Relaxed structures: P63/mmc AlTi4N3(0001) on Fm-3m Ir(111)

7 cells of AlTi4N3(0001) on 9 of Ir(111), with [41-50] along [10-1]; the film is strained by +3.2% and +3.2% in the plane and −1.8% along its normal. The learned potential PET-MAD placed the film on the substrate, for up to three pairs of terminations. DFT then relaxed up to 6 Å on each side of the interface, with the rest of the substrate held and the rest of the film rigid, and the same atoms of each slab alone.

The interface (7 Al, 54 Ir, 21 N and 28 Ti atoms), relaxed in r2SCAN+rVV10:
110
Lattice="8.1302 0 0 -4.0651 7.0409 0 0 0 35.84" pbc="T T F"
Ir 1.359 0.781 6.69
Ir 4.069 0.781 6.69
Ir 6.779 0.781 6.69
Ir 0.004 3.128 6.69
Ir 2.714 3.128 6.69
Ir 5.424 3.128 6.69
Ir -1.351 5.475 6.69
Ir 1.359 5.475 6.69
Ir 4.069 5.475 6.69
Ir 0.003 1.563 8.854
Ir 2.713 1.563 8.854
Ir 5.423 1.563 8.854
Ir -1.352 3.91 8.854
Ir 1.358 3.91 8.854
Ir 4.068 3.91 8.854
Ir -2.707 6.257 8.854
Ir 0.003 6.257 8.854
Ir 2.713 6.257 8.854
Ir 0 0 11.056
Ir 2.71 0 11.056
Ir 5.42 0 11.056
Ir -1.355 2.347 11.056
Ir 1.355 2.347 11.056
Ir 4.065 2.347 11.056
Ir -2.71 4.694 11.056
Ir 0 4.694 11.056
Ir 2.71 4.694 11.056
Ir 1.357 0.784 13.277
Ir 4.068 0.784 13.279
Ir 6.77 0.772 13.275
Ir 0.005 3.122 13.276
Ir 2.728 3.124 13.272
Ir 5.435 3.125 13.275
Ir -1.346 5.487 13.276
Ir 1.36 5.471 13.273
Ir 4.075 5.47 13.274
Ir -0.048 1.553 15.467
Ir 2.691 1.561 15.493
Ir 5.409 1.576 15.496
Ir 1.374 3.9 15.46
Ir 4.091 3.921 15.488
Ir -1.35 3.951 15.465
Ir 2.71 6.229 15.489
Ir -2.731 6.28 15.479
Ir 0.003 6.28 15.485
Ir 0.039 4.722 17.646
Ir 1.286 2.333 17.663
Ir 6.719 2.413 17.695
Ir 2.713 0.027 17.787
Ir 5.417 0.028 17.796
Ir 8.065 0.005 17.792
Ir 4.027 2.318 17.797
Ir 2.719 4.628 17.762
Ir -2.674 4.753 17.79
Ti 4.128 0.653 19.947
Ti 7.075 1.549 19.938
Ti 1.915 2.709 19.947
Ti 4.725 3.667 19.913
Ti 2.382 5.698 19.928
Ti -2.844 6.667 19.924
Ti -0.611 4.674 19.955
N 0.691 1.327 21.048
N 1.209 4.343 21.038
N 5.869 0.317 21.105
N 3.581 2.316 21.111
N -1.675 3.289 21.064
N 4.129 5.339 21.062
N -1.089 6.346 21.09
Ti 5.303 1.984 22.248
Ti 0.08 2.98 22.232
Ti 0.655 6.008 22.249
Ti 2.4 0.966 22.251
Ti 2.974 4.004 22.258
Ti -2.255 4.99 22.267
Ti 3.561 7.014 22.271
N 4.141 0.641 23.492
N 7.047 1.653 23.485
N 1.815 2.655 23.483
N 4.719 3.664 23.487
N -0.509 4.663 23.482
N 2.397 5.67 23.485
N -2.828 6.678 23.484
Ti 5.881 0.311 24.698
Ti 0.655 1.317 24.698
Ti 3.558 2.322 24.698
Ti -1.668 3.328 24.698
Ti 1.235 4.334 24.698
Ti 4.139 5.34 24.698
Ti -1.088 6.346 24.698
N 2.399 0.983 25.875
N 5.302 1.989 25.875
N 0.076 2.994 25.875
N 2.979 4 25.875
N -2.247 5.006 25.875
N 0.656 6.012 25.875
N 3.56 7.018 25.875
Ti 4.141 0.646 26.991
Ti 7.045 1.652 26.991
Ti 1.818 2.658 26.991
Ti 4.722 3.664 26.991
Ti -0.504 4.67 26.991
Ti 2.399 5.676 26.991
Ti -2.827 6.681 26.991
Al 5.891 0.314 29.183
Al 0.665 1.32 29.183
Al 3.568 2.326 29.183
Al -1.658 3.332 29.183
Al 1.245 4.338 29.183
Al 4.149 5.344 29.183
Al -1.077 6.349 29.183

The strained slab of P63/mmc AlTi4N3(0001) alone (7 Al, 21 N and 28 Ti atoms), relaxed in r2SCAN+rVV10:
56
Lattice="8.1302 0 0 -4.0651 7.0409 0 0 0 22.4" pbc="T T F"
Ti 4.136 0.641 6.598
Ti 7.04 1.646 6.597
Ti 1.814 2.652 6.597
Ti 4.717 3.658 6.597
Ti -0.509 4.664 6.598
Ti 2.394 5.67 6.597
Ti -2.832 6.675 6.598
N 5.88 0.305 7.662
N 0.653 1.311 7.662
N 3.557 2.317 7.662
N -1.67 3.322 7.662
N 1.234 4.328 7.662
N 4.138 5.334 7.663
N -1.089 6.34 7.663
Ti 2.398 0.972 8.863
Ti 5.302 1.978 8.863
Ti 0.075 2.984 8.863
Ti 2.979 3.99 8.863
Ti -2.247 4.996 8.863
Ti 0.656 6.002 8.863
Ti 3.56 7.007 8.863
N 4.14 0.642 10.104
N 7.044 1.648 10.104
N 1.817 2.654 10.104
N 4.721 3.66 10.104
N -0.506 4.666 10.104
N 2.398 5.671 10.104
N -2.829 6.677 10.104
Ti 5.88 0.313 11.306
Ti 0.654 1.319 11.306
Ti 3.558 2.325 11.306
Ti -1.669 3.33 11.306
Ti 1.235 4.336 11.306
Ti 4.138 5.342 11.306
Ti -1.088 6.348 11.306
N 2.398 0.985 12.484
N 5.302 1.991 12.484
N 0.075 2.997 12.484
N 2.979 4.003 12.484
N -2.248 5.008 12.484
N 0.656 6.014 12.484
N 3.559 7.02 12.484
Ti 4.141 0.648 13.599
Ti 7.044 1.654 13.599
Ti 1.818 2.66 13.599
Ti 4.721 3.666 13.599
Ti -0.505 4.672 13.599
Ti 2.398 5.678 13.599
Ti -2.828 6.684 13.599
Al 5.891 0.316 15.792
Al 0.664 1.322 15.792
Al 3.568 2.328 15.792
Al -1.659 3.334 15.792
Al 1.245 4.34 15.792
Al 4.149 5.346 15.792
Al -1.078 6.352 15.792

The interface (7 Al, 54 Ir, 21 N and 28 Ti atoms), relaxed in r2SCAN+rVV10:
110
Lattice="8.1302 0 0 -4.0651 7.0409 0 0 0 35.84" pbc="T T F"
Ir 1.359 0.781 6.768
Ir 4.069 0.781 6.768
Ir 6.779 0.781 6.768
Ir 0.004 3.128 6.768
Ir 2.714 3.128 6.768
Ir 5.424 3.128 6.768
Ir -1.351 5.475 6.768
Ir 1.359 5.475 6.768
Ir 4.069 5.475 6.768
Ir 0.003 1.563 8.933
Ir 2.713 1.563 8.933
Ir 5.423 1.563 8.933
Ir -1.352 3.91 8.933
Ir 1.358 3.91 8.933
Ir 4.068 3.91 8.933
Ir -2.707 6.257 8.933
Ir 0.003 6.257 8.933
Ir 2.713 6.257 8.933
Ir 0 0 11.134
Ir 2.71 0 11.134
Ir 5.42 0 11.134
Ir -1.355 2.347 11.134
Ir 1.355 2.347 11.134
Ir 4.065 2.347 11.134
Ir -2.71 4.694 11.134
Ir 0 4.694 11.134
Ir 2.71 4.694 11.134
Ir 2.718 3.128 13.343
Ir 1.355 0.782 13.357
Ir 4.069 0.776 13.358
Ir 6.782 0.781 13.351
Ir 0.004 3.13 13.363
Ir 5.429 3.122 13.355
Ir -1.348 5.474 13.365
Ir 1.367 5.479 13.355
Ir 4.076 5.477 13.36
Ir 2.702 1.568 15.544
Ir 1.355 3.92 15.545
Ir 4.068 3.913 15.545
Ir -0.019 1.57 15.565
Ir 5.422 1.553 15.557
Ir -1.376 3.914 15.566
Ir 0.009 6.247 15.565
Ir -2.702 6.277 15.569
Ir 2.717 6.277 15.563
Ir 2.735 0.021 17.783
Ir 1.35 2.381 17.763
Ir 4.03 2.357 17.762
Ir -0.021 4.667 17.779
Ir 2.715 4.685 17.762
Ir 5.377 4.729 17.781
Ir 0.016 0.038 17.869
Ir 6.726 2.366 17.872
Ir 1.353 7.013 17.869
Al 5.176 1.521 19.848
Al 0.062 1.803 19.849
Al 2.701 3.137 19.775
Al 2.869 6.086 19.849
Al -1.624 3.959 19.855
Al 0.092 6.022 19.859
Al -2.553 6.474 19.858
Ti 0.359 0.415 22.15
Ti 3.302 1.446 22.061
Ti 0.956 3.465 22.066
Ti 3.879 4.49 22.062
Ti -1.358 5.477 22.149
Ti 6.24 2.463 22.151
Ti 1.524 6.527 22.154
N 6.772 0.787 23.239
N 1.545 1.797 23.182
N 4.444 2.791 23.184
N -0.762 3.802 23.236
N 2.134 4.806 23.184
N -3.105 5.804 23.235
N -0.206 6.831 23.237
Ti 2.128 0.125 24.398
Ti 5.017 1.127 24.409
Ti -0.194 2.135 24.41
Ti 2.703 3.134 24.379
Ti 5.597 4.142 24.401
Ti 0.379 5.138 24.401
Ti 3.285 6.14 24.41
N 0.38 0.449 25.622
N 3.284 1.455 25.622
N 6.187 2.461 25.622
N 0.961 3.467 25.622
N 3.864 4.473 25.622
N -1.362 5.479 25.622
N 1.541 6.484 25.622
Ti 6.764 0.785 26.842
Ti 1.538 1.791 26.842
Ti 4.441 2.796 26.842
Ti -0.785 3.802 26.842
Ti 2.119 4.808 26.842
Ti -3.108 5.814 26.842
Ti -0.204 6.82 26.842
N 2.118 0.111 28.032
N 5.022 1.117 28.032
N -0.205 2.123 28.032
N 2.699 3.129 28.032
N 5.602 4.135 28.032
N 0.376 5.141 28.032
N 3.279 6.146 28.032
Ti 0.379 0.444 29.106
Ti 3.283 1.45 29.106
Ti 6.186 2.455 29.106
Ti 0.96 3.461 29.106
Ti 3.863 4.467 29.106
Ti -1.363 5.473 29.106
Ti 1.54 6.479 29.106

The strained slab of P63/mmc AlTi4N3(0001) alone (7 Al, 21 N and 28 Ti atoms), relaxed in r2SCAN+rVV10:
56
Lattice="8.1302 0 0 -4.0651 7.0409 0 0 0 22.4" pbc="T T F"
Al 2.152 0.119 6.613
Al 5.057 1.126 6.613
Al -0.171 2.131 6.613
Al 2.733 3.138 6.613
Al 5.637 4.142 6.613
Al 0.412 5.149 6.613
Al 3.314 6.154 6.613
Ti 0.396 0.456 8.79
Ti 3.3 1.463 8.79
Ti 6.203 2.468 8.79
Ti 0.977 3.474 8.79
Ti 3.88 4.48 8.79
Ti -1.346 5.486 8.79
Ti 1.557 6.492 8.79
N 6.789 0.787 9.911
N 1.563 1.793 9.911
N 4.466 2.799 9.911
N -0.76 3.805 9.911
N 2.143 4.811 9.911
N -3.083 5.816 9.911
N -0.18 6.822 9.911
Ti 2.138 0.125 11.104
Ti 5.041 1.131 11.104
Ti -0.185 2.136 11.105
Ti 2.719 3.142 11.104
Ti 5.622 4.148 11.104
Ti 0.396 5.154 11.105
Ti 3.299 6.16 11.105
N 0.398 0.452 12.308
N 3.302 1.458 12.308
N 6.206 2.463 12.308
N 0.979 3.469 12.308
N 3.883 4.475 12.308
N -1.344 5.481 12.308
N 1.56 6.487 12.308
Ti 6.783 0.787 13.528
Ti 1.556 1.793 13.528
Ti 4.46 2.799 13.528
Ti -0.766 3.805 13.528
Ti 2.137 4.811 13.528
Ti -3.089 5.816 13.528
Ti -0.186 6.822 13.528
N 2.137 0.114 14.719
N 5.04 1.12 14.719
N -0.186 2.126 14.719
N 2.717 3.131 14.719
N 5.621 4.137 14.719
N 0.394 5.143 14.719
N 3.298 6.149 14.719
Ti 0.398 0.446 15.792
Ti 3.301 1.452 15.792
Ti 6.205 2.458 15.792
Ti 0.978 3.464 15.792
Ti 3.882 4.47 15.792
Ti -1.345 5.476 15.792
Ti 1.559 6.481 15.792
